Relaxed crystal structures

BaZn2O3 (I4/mmm), relaxed in r2SCAN+rVV10:
{"group": "I4/mmm", "cell": {"a": 3.935, "c": 10.337}, "sites": [["Ba", "2a", 0, 0, 0], ["Zn", "4e", 0, 0, 0.3101], ["O", "2b", 0, 0, 0.5], ["O", "4d", 0, 0.5, 0.25]]}
